Relaxed structures from a DFT study of interstitial B at the 1/2⟨110⟩ 60° dislocation in Cu (Fm-3m)

They can include metastable forms and reference structures, such as a clean host or a free molecule. Learned potentials proposed many of the starting structures, and made any amorphous part.

The defect in the dipole's cell (BCu630), relaxed in PBEsol with the first 414 atoms held:
631
Lattice="38.3183 0 -0.6299 1.134 24.7042 0.6525 0 0 7.559" pbc="T T T"
Cu 18.339 0.992 -0.262
Cu 37.302 9.267 -0.253
Cu 22.832 0.849 -0.23
Cu 19.851 2.97 -0.183
Cu 24.316 2.868 -0.147
Cu 25.798 4.902 -0.086
Cu 21.376 4.965 -0.121
Cu 16.905 5.121 -0.135
Cu 22.924 6.986 -0.073
Cu 27.272 6.958 -0.053
Cu 31.613 7.018 -0.056
Cu 18.603 7.118 -0.092
Cu 35.933 7.139 -0.117
Cu 37.722 3.107 0.033
Cu 30.205 4.933 -0.049
Cu 34.618 5.036 -0.019
Cu 24.434 9.028 -0.037
Cu 28.729 9.04 -0.048
Cu 20.152 9.137 -0.045
Cu 21.645 11.161 -0.004
Cu 23.115 13.19 0.03
Cu 20.353 15.375 0.083
Cu 21.868 17.389 0.132
Cu 1.882 7.311 0.271
Cu 22.476 23.546 0.329
Cu 2.519 1.179 0.718
Cu 0.779 5.183 0.729
Cu 3.948 3.23 0.837
Cu 7.054 1.239 0.867
Cu 20.588 0.906 1.011
Cu 16.083 1.089 0.986
Cu 11.574 1.232 0.953
Cu 8.514 3.272 1.002
Cu 5.376 5.264 1.049
Cu 22.087 2.905 1.091
Cu 17.604 3.058 1.067
Cu 13.071 3.241 1.051
Cu 19.151 5.034 1.129
Cu 14.624 5.216 1.125
Cu 9.965 5.306 1.124
Cu 38.073 7.225 1.056
Cu 23.59 4.921 1.154
Cu 28.002 4.907 1.194
Cu 32.408 4.977 1.225
Cu 20.756 7.04 1.176
Cu 25.098 6.959 1.198
Cu 29.444 6.98 1.209
Cu 33.777 7.071 1.185
Cu 16.478 7.215 1.163
Cu 8.213 7.37 1.197
Cu 12.332 7.409 1.169
Cu 26.582 9.021 1.222
Cu 22.288 9.067 1.22
Cu 18.027 9.23 1.212
Cu 13.807 9.441 1.219
Cu 9.595 9.493 1.25
Cu 36.843 5.107 1.274
Cu 5.38 9.435 1.33
Cu 23.778 11.107 1.253
Cu 19.519 11.247 1.256
Cu 6.79 11.538 1.327
Cu 15.279 11.455 1.26
Cu 11.032 11.574 1.276
Cu 20.992 13.262 1.296
Cu 16.753 13.47 1.3
Cu 8.23 13.638 1.325
Cu 12.496 13.624 1.302
Cu 22.46 15.28 1.336
Cu 18.243 15.485 1.344
Cu 9.696 15.72 1.333
Cu 13.987 15.659 1.337
Cu 6.839 17.767 1.347
Cu 3.883 19.775 1.335
Cu 4.005 7.338 1.35
Cu 2.533 11.462 1.442
Cu 3.964 13.57 1.393
Cu 5.401 15.675 1.358
Cu 19.789 17.499 1.393
Cu 15.524 17.684 1.382
Cu 11.186 17.778 1.36
Cu 21.692 19.502 1.432
Cu 17.148 19.687 1.429
Cu 8.288 19.837 1.367
Cu 12.703 19.811 1.406
Cu 5.296 21.849 1.355
Cu 9.753 21.882 1.421
Cu 6.732 23.905 1.412
Cu 1.119 9.351 1.524
Cu 18.7 21.659 1.49
Cu 14.21 21.822 1.469
Cu 15.713 23.815 1.548
Cu 11.227 23.913 1.505
Cu 20.22 23.628 1.573
Cu 0.26 1.11 1.93
Cu 1.669 3.186 1.986
Cu 4.785 1.219 2.052
Cu 9.318 1.248 2.18
Cu 13.827 1.177 2.232
Cu 6.231 3.251 2.2
Cu 3.078 5.236 2.17
Cu 22.832 0.849 2.29
Cu 18.339 0.992 2.257
Cu 19.851 2.97 2.336
Cu 15.343 3.156 2.32
Cu 10.794 3.279 2.294
Cu 37.302 9.267 2.267
Cu 24.316 2.868 2.373
Cu 25.798 4.902 2.434
Cu 21.376 4.965 2.399
Cu 16.905 5.121 2.384
Cu 7.662 5.286 2.365
Cu 12.299 5.29 2.387
Cu 22.924 6.986 2.447
Cu 18.603 7.118 2.427
Cu 35.933 7.139 2.403
Cu 14.389 7.326 2.424
Cu 10.282 7.41 2.438
Cu 30.205 4.933 2.47
Cu 34.618 5.036 2.501
Cu 27.272 6.958 2.466
Cu 31.613 7.018 2.463
Cu 6.117 7.343 2.503
Cu 24.434 9.028 2.483
Cu 28.729 9.04 2.472
Cu 20.152 9.137 2.475
Cu 15.915 9.339 2.473
Cu 7.49 9.461 2.54
Cu 11.7 9.499 2.49
Cu 21.645 11.161 2.515
Cu 17.398 11.351 2.517
Cu 13.156 11.537 2.525
Cu 23.115 13.19 2.549
Cu 37.722 3.107 2.552
Cu 4.665 11.505 2.634
Cu 8.911 11.566 2.556
Cu 18.872 13.364 2.558
Cu 6.098 13.609 2.611
Cu 10.362 13.648 2.569
Cu 14.627 13.561 2.56
Cu 20.353 15.375 2.603
Cu 16.121 15.583 2.602
Cu 7.548 15.706 2.6
Cu 11.843 15.705 2.593
Cu 4.669 17.732 2.61
Cu 13.359 17.744 2.632
Cu 9.011 17.784 2.611
Cu 6.086 19.815 2.609
Cu 10.493 19.836 2.647
Cu 7.524 21.876 2.647
Cu 4.482 23.87 2.623
Cu 3.256 9.406 2.669
Cu 21.868 17.389 2.652
Cu 17.672 17.601 2.65
Cu 19.401 19.596 2.692
Cu 14.919 19.76 2.68
Cu 16.449 21.751 2.742
Cu 11.98 21.866 2.709
Cu 8.982 23.918 2.724
Cu 1.882 7.311 2.79
Cu 20.964 21.561 2.758
Cu 22.476 23.546 2.849
Cu 17.964 23.725 2.821
Cu 13.468 23.881 2.791
Cu 2.519 1.179 3.238
Cu 0.779 5.183 3.249
Cu 7.054 1.239 3.387
Cu 3.948 3.23 3.357
Cu 20.588 0.906 3.531
Cu 16.083 1.089 3.505
Cu 11.574 1.232 3.472
Cu 8.514 3.272 3.521
Cu 22.087 2.905 3.61
Cu 17.604 3.058 3.587
Cu 13.071 3.241 3.571
Cu 19.151 5.034 3.649
Cu 14.624 5.216 3.644
Cu 5.376 5.264 3.569
Cu 9.965 5.306 3.644
Cu 38.073 7.225 3.576
Cu 23.59 4.921 3.674
Cu 28.002 4.907 3.713
Cu 32.408 4.977 3.744
Cu 20.756 7.04 3.696
Cu 25.098 6.959 3.718
Cu 29.444 6.98 3.729
Cu 33.777 7.071 3.705
Cu 16.478 7.215 3.683
Cu 8.213 7.37 3.717
Cu 12.332 7.409 3.689
Cu 26.582 9.021 3.741
Cu 22.288 9.067 3.739
Cu 18.027 9.23 3.732
Cu 13.807 9.441 3.739
Cu 36.843 5.107 3.793
Cu 5.38 9.435 3.849
Cu 9.595 9.493 3.769
Cu 23.778 11.107 3.772
Cu 19.519 11.247 3.776
Cu 6.79 11.538 3.847
Cu 15.279 11.455 3.779
Cu 11.032 11.574 3.796
Cu 20.992 13.262 3.816
Cu 16.753 13.47 3.819
Cu 8.23 13.638 3.844
Cu 12.496 13.624 3.822
Cu 4.005 7.338 3.87
Cu 3.964 13.57 3.913
Cu 22.46 15.28 3.855
Cu 18.243 15.485 3.864
Cu 5.401 15.675 3.878
Cu 9.696 15.72 3.853
Cu 13.987 15.659 3.857
Cu 19.789 17.499 3.913
Cu 15.524 17.684 3.902
Cu 6.839 17.767 3.866
Cu 11.186 17.778 3.88
Cu 17.148 19.687 3.948
Cu 3.883 19.775 3.854
Cu 8.288 19.837 3.887
Cu 12.703 19.811 3.925
Cu 5.296 21.849 3.875
Cu 9.753 21.882 3.941
Cu 6.732 23.905 3.932
Cu 1.119 9.351 4.043
Cu 2.533 11.462 3.961
Cu 21.692 19.502 3.951
Cu 18.7 21.659 4.01
Cu 14.21 21.822 3.989
Cu 11.227 23.913 4.024
Cu 20.22 23.628 4.093
Cu 15.713 23.815 4.068
Cu 0.26 1.11 4.449
Cu 1.669 3.186 4.505
Cu 4.785 1.219 4.571
Cu 9.318 1.248 4.7
Cu 6.231 3.251 4.719
Cu 3.078 5.236 4.69
Cu 22.832 0.849 4.81
Cu 18.339 0.992 4.777
Cu 13.827 1.177 4.751
Cu 15.343 3.156 4.84
Cu 10.794 3.279 4.814
Cu 37.302 9.267 4.786
Cu 24.316 2.868 4.892
Cu 19.851 2.97 4.856
Cu 21.376 4.965 4.919
Cu 16.905 5.121 4.904
Cu 7.662 5.286 4.885
Cu 12.299 5.29 4.907
Cu 18.603 7.118 4.947
Cu 35.933 7.139 4.922
Cu 14.389 7.326 4.943
Cu 25.798 4.902 4.953
Cu 30.205 4.933 4.99
Cu 34.618 5.036 5.02
Cu 22.924 6.986 4.966
Cu 27.272 6.958 4.986
Cu 31.613 7.018 4.983
Cu 6.117 7.343 5.022
Cu 10.282 7.41 4.958
Cu 24.434 9.028 5.003
Cu 28.729 9.04 4.992
Cu 20.152 9.137 4.994
Cu 15.915 9.339 4.992
Cu 11.7 9.499 5.01
Cu 21.645 11.161 5.035
Cu 17.398 11.351 5.037
Cu 13.156 11.537 5.045
Cu 37.722 3.107 5.072
Cu 7.49 9.461 5.06
Cu 8.911 11.566 5.076
Cu 23.115 13.19 5.069
Cu 18.872 13.364 5.078
Cu 6.098 13.609 5.131
Cu 10.362 13.648 5.089
Cu 14.627 13.561 5.08
Cu 20.353 15.375 5.122
Cu 16.121 15.583 5.122
Cu 7.548 15.706 5.12
Cu 11.843 15.705 5.113
Cu 4.669 17.732 5.129
Cu 9.011 17.784 5.13
Cu 6.086 19.815 5.129
Cu 4.482 23.87 5.142
Cu 3.256 9.406 5.188
Cu 4.665 11.505 5.153
Cu 21.868 17.389 5.172
Cu 17.672 17.601 5.17
Cu 13.359 17.744 5.151
Cu 19.401 19.596 5.211
Cu 10.493 19.836 5.167
Cu 14.919 19.76 5.199
Cu 7.524 21.876 5.167
Cu 11.98 21.866 5.229
Cu 8.982 23.918 5.244
Cu 1.882 7.311 5.31
Cu 20.964 21.561 5.278
Cu 16.449 21.751 5.262
Cu 17.964 23.725 5.341
Cu 13.468 23.881 5.311
Cu 22.476 23.546 5.368
Cu 2.519 1.179 5.758
Cu 0.779 5.183 5.768
Cu 7.054 1.239 5.907
Cu 3.948 3.23 5.877
Cu 16.083 1.089 6.025
Cu 11.574 1.232 5.992
Cu 8.514 3.272 6.041
Cu 20.588 0.906 6.05
Cu 22.087 2.905 6.13
Cu 17.604 3.058 6.107
Cu 13.071 3.241 6.09
Cu 5.376 5.264 6.088
Cu 38.073 7.225 6.096
Cu 23.59 4.921 6.194
Cu 28.002 4.907 6.233
Cu 19.151 5.034 6.168
Cu 14.624 5.216 6.164
Cu 9.965 5.306 6.164
Cu 20.756 7.04 6.215
Cu 25.098 6.959 6.237
Cu 29.444 6.98 6.249
Cu 33.777 7.071 6.224
Cu 16.478 7.215 6.202
Cu 8.213 7.37 6.236
Cu 12.332 7.409 6.209
Cu 32.408 4.977 6.264
Cu 36.843 5.107 6.313
Cu 26.582 9.021 6.261
Cu 22.288 9.067 6.259
Cu 18.027 9.23 6.251
Cu 13.807 9.441 6.258
Cu 9.595 9.493 6.289
Cu 23.778 11.107 6.292
Cu 19.519 11.247 6.296
Cu 15.279 11.455 6.299
Cu 11.032 11.574 6.316
Cu 20.992 13.262 6.335
Cu 16.753 13.47 6.339
Cu 12.496 13.624 6.342
Cu 4.005 7.338 6.389
Cu 5.38 9.435 6.369
Cu 6.79 11.538 6.367
Cu 3.964 13.57 6.433
Cu 8.23 13.638 6.364
Cu 22.46 15.28 6.375
Cu 18.243 15.485 6.384
Cu 5.401 15.675 6.397
Cu 9.696 15.72 6.373
Cu 13.987 15.659 6.377
Cu 19.789 17.499 6.433
Cu 15.524 17.684 6.422
Cu 6.839 17.767 6.386
Cu 11.186 17.778 6.4
Cu 3.883 19.775 6.374
Cu 8.288 19.837 6.406
Cu 12.703 19.811 6.445
Cu 5.296 21.849 6.395
Cu 2.533 11.462 6.481
Cu 21.692 19.502 6.471
Cu 17.148 19.687 6.468
Cu 18.7 21.659 6.53
Cu 14.21 21.822 6.509
Cu 9.753 21.882 6.461
Cu 6.732 23.905 6.452
Cu 11.227 23.913 6.544
Cu 1.119 9.351 6.563
Cu 20.22 23.628 6.614
Cu 15.713 23.815 6.588
Cu 0.26 1.11 6.969
Cu 1.669 3.186 7.025
Cu 4.785 1.219 7.091
Cu 9.318 1.248 7.22
Cu 6.231 3.251 7.239
Cu 3.078 5.236 7.209
Cu 13.827 1.177 7.271
Cu 10.794 3.279 7.334
Cu 15.343 3.156 7.359
Cu 7.662 5.286 7.405
Cu 12.299 5.29 7.426
Cu 6.117 7.343 7.542
Cu 14.389 7.326 7.463
Cu 10.282 7.41 7.478
Cu 15.915 9.339 7.512
Cu 11.7 9.499 7.53
Cu 7.49 9.461 7.58
Cu 17.398 11.351 7.556
Cu 13.156 11.537 7.565
Cu 8.911 11.566 7.595
Cu 18.872 13.364 7.599
Cu 10.362 13.648 7.61
Cu 14.627 13.561 7.599
Cu 16.121 15.583 7.641
Cu 7.548 15.706 7.64
Cu 11.843 15.705 7.633
Cu 4.669 17.732 7.649
Cu 6.086 19.815 7.648
Cu 3.256 9.406 7.708
Cu 4.665 11.505 7.673
Cu 6.098 13.609 7.651
Cu 17.672 17.601 7.689
Cu 13.359 17.744 7.671
Cu 9.011 17.784 7.651
Cu 19.401 19.596 7.732
Cu 10.493 19.836 7.686
Cu 14.919 19.76 7.72
Cu 7.524 21.876 7.688
Cu 11.98 21.866 7.75
Cu 4.482 23.87 7.662
Cu 20.964 21.561 7.798
Cu 16.449 21.751 7.781
Cu 8.982 23.918 7.763
Cu 13.468 23.881 7.83
Cu 17.964 23.725 7.86
Cu 27.308 0.838 -0.153
Cu 34.452 11.226 -0.19
Cu 28.778 2.86 -0.054
Cu 33.024 9.117 -0.111
Cu 30.174 11.134 -0.072
Cu 31.605 13.221 -0.115
Cu 31.811 0.859 -0.008
Cu 36.322 1.036 0.018
Cu 33.227 2.95 -0.016
Cu 25.911 11.091 -0.019
Cu 27.36 13.182 -0.018
Cu 28.785 15.304 -0.028
Cu 24.569 15.235 0.051
Cu 25.982 17.33 0.076
Cu 28.574 19.466 0.119
Cu 24 19.438 0.154
Cu 25.49 21.461 0.238
Cu 29.988 21.521 0.299
Cu 26.964 23.504 0.357
Cu 34.721 21.611 0.722
Cu 39.176 21.743 0.704
Cu 31.526 23.46 0.656
Cu 36.064 23.672 0.678
Cu 37.828 19.656 0.751
Cu 38.009 13.449 0.905
Cu 36.508 17.548 0.866
Cu 33.549 19.53 0.937
Cu 25.066 0.835 1.049
Cu 36.584 11.314 0.989
Cu 35.147 15.42 0.982
Cu 26.543 2.869 1.148
Cu 35.168 9.18 1.089
Cu 32.312 11.169 1.138
Cu 33.747 13.271 1.068
Cu 29.574 0.815 1.223
Cu 31.001 2.891 1.229
Cu 30.876 9.071 1.188
Cu 28.043 11.108 1.22
Cu 29.479 13.211 1.2
Cu 30.889 15.297 1.17
Cu 32.297 17.316 1.168
Cu 34.063 0.947 1.265
Cu 35.468 3.028 1.263
Cu 25.239 13.161 1.27
Cu 26.673 15.248 1.276
Cu 28.062 17.371 1.282
Cu 2.243 23.816 1.331
Cu 23.924 17.321 1.366
Cu 2.506 17.68 1.387
Cu 26.318 19.433 1.396
Cu 30.946 19.522 1.352
Cu 1.107 15.571 1.458
Cu 23.227 21.487 1.497
Cu 27.751 21.481 1.512
Cu 24.719 23.506 1.594
Cu 29.218 23.524 1.684
Cu 33.787 23.565 1.937
Cu 38.315 23.747 1.947
Cu 32.41 21.468 2.015
Cu 36.954 21.676 1.971
Cu 38.664 17.62 2.063
Cu 35.684 19.583 2.078
Cu 38.716 11.398 2.159
Cu 35.877 13.364 2.244
Cu 37.285 15.5 2.158
Cu 34.452 11.224 2.327
Cu 33.037 15.299 2.348
Cu 34.417 17.453 2.254
Cu 27.305 0.849 2.36
Cu 33.024 9.116 2.409
Cu 30.174 11.137 2.446
Cu 31.608 13.23 2.406
Cu 31.814 0.865 2.513
Cu 36.317 1.03 2.539
Cu 28.78 2.86 2.466
Cu 33.228 2.951 2.505
Cu 25.912 11.09 2.5
Cu 27.36 13.178 2.501
Cu 28.777 15.288 2.491
Cu 30.148 17.413 2.473
Cu 24.567 15.234 2.57
Cu 25.974 17.328 2.59
Cu 28.629 19.464 2.624
Cu 1.698 19.721 2.617
Cu 3.078 21.804 2.596
Cu 1.826 13.518 2.718
Cu 3.253 15.629 2.66
Cu 23.998 19.438 2.671
Cu 25.486 21.464 2.754
Cu 30.03 21.517 2.811
Cu 26.961 23.512 2.873
Cu 34.68 21.568 3.238
Cu 39.176 21.743 3.226
Cu 31.522 23.487 3.181
Cu 36.049 23.653 3.2
Cu 37.841 19.656 3.286
Cu 38.007 13.45 3.425
Cu 36.538 17.541 3.404
Cu 33.399 19.482 3.355
Cu 36.582 11.316 3.51
Cu 35.166 15.401 3.507
Cu 25.067 0.833 3.57
Cu 35.167 9.182 3.608
Cu 33.751 13.258 3.587
Cu 32.26 17.357 3.611
Cu 29.576 0.818 3.749
Cu 26.544 2.866 3.67
Cu 31.002 2.892 3.75
Cu 30.876 9.072 3.708
Cu 28.043 11.108 3.74
Cu 32.312 11.168 3.656
Cu 29.48 13.21 3.721
Cu 30.891 15.304 3.688
Cu 34.059 0.939 3.785
Cu 35.466 3.025 3.783
Cu 25.239 13.162 3.789
Cu 26.669 15.249 3.796
Cu 28.036 17.376 3.796
Cu 30.909 19.494 3.843
Cu 23.926 17.321 3.888
Cu 2.505 17.68 3.906
Cu 26.298 19.435 3.904
Cu 2.241 23.816 3.852
Cu 1.107 15.571 3.977
Cu 23.227 21.486 4.017
Cu 27.741 21.495 4.015
Cu 24.72 23.506 4.114
Cu 29.205 23.55 4.188
Cu 32.368 21.442 4.512
Cu 36.929 21.66 4.489
Cu 33.777 23.548 4.455
Cu 38.305 23.74 4.468
Cu 38.672 17.617 4.592
Cu 35.608 19.568 4.574
Cu 38.716 11.398 4.678
Cu 37.289 15.498 4.686
Cu 34.389 17.44 4.736
Cu 35.876 13.364 4.771
Cu 33.034 15.288 4.844
Cu 27.308 0.841 4.887
Cu 33.024 9.116 4.928
Cu 34.452 11.223 4.851
Cu 31.608 13.224 4.922
Cu 31.812 0.858 5.033
Cu 28.779 2.861 4.986
Cu 33.227 2.949 5.024
Cu 25.911 11.09 5.02
Cu 30.174 11.135 4.966
Cu 27.358 13.177 5.02
Cu 28.769 15.287 5.008
Cu 30.124 17.405 4.96
Cu 36.314 1.027 5.058
Cu 24.568 15.236 5.09
Cu 25.983 17.332 5.118
Cu 28.534 19.469 5.124
Cu 1.702 19.719 5.141
Cu 3.078 21.804 5.116
Cu 1.826 13.517 5.237
Cu 3.253 15.629 5.179
Cu 23.998 19.438 5.192
Cu 25.488 21.462 5.275
Cu 29.97 21.566 5.301
Cu 26.962 23.508 5.397
Cu 39.171 21.739 5.742
Cu 31.528 23.464 5.707
Cu 36.039 23.647 5.72
Cu 33.349 19.461 5.826
Cu 37.817 19.652 5.793
Cu 34.66 21.559 5.757
Cu 38.009 13.448 5.945
Cu 36.51 17.543 5.921
Cu 36.584 11.314 6.029
Cu 35.148 15.417 6.033
Cu 32.247 17.275 6.048
Cu 25.067 0.832 6.09
Cu 35.167 9.18 6.129
Cu 33.747 13.267 6.11
Cu 26.544 2.865 6.19
Cu 30.876 9.071 6.228
Cu 32.313 11.168 6.176
Cu 29.474 13.203 6.241
Cu 30.874 15.275 6.202
Cu 29.575 0.814 6.265
Cu 34.052 0.936 6.303
Cu 31.001 2.89 6.269
Cu 35.464 3.024 6.302
Cu 28.041 11.106 6.26
Cu 25.239 13.163 6.309
Cu 26.673 15.251 6.317
Cu 28.066 17.378 6.333
Cu 30.702 19.553 6.271
Cu 23.927 17.322 6.407
Cu 2.508 17.678 6.428
Cu 26.299 19.433 6.434
Cu 2.241 23.815 6.371
Cu 1.109 15.569 6.499
Cu 23.227 21.486 6.537
Cu 27.744 21.483 6.545
Cu 24.72 23.504 6.634
Cu 29.215 23.531 6.723
Cu 36.943 21.673 7.005
Cu 33.764 23.532 6.976
Cu 38.313 23.745 6.985
Cu 38.666 17.617 7.106
Cu 35.629 19.59 7.08
Cu 32.364 21.362 7.058
Cu 38.717 11.397 7.198
Cu 37.285 15.499 7.201
Cu 35.877 13.365 7.288
Cu 34.343 17.48 7.263
Cu 33.017 15.3 7.376
B 32.119 18.788 7.371
Cu 30.204 17.447 7.506
Cu 3.076 21.802 7.635
Cu 3.254 15.629 7.7
Cu 1.695 19.718 7.655
Cu 1.827 13.517 7.757
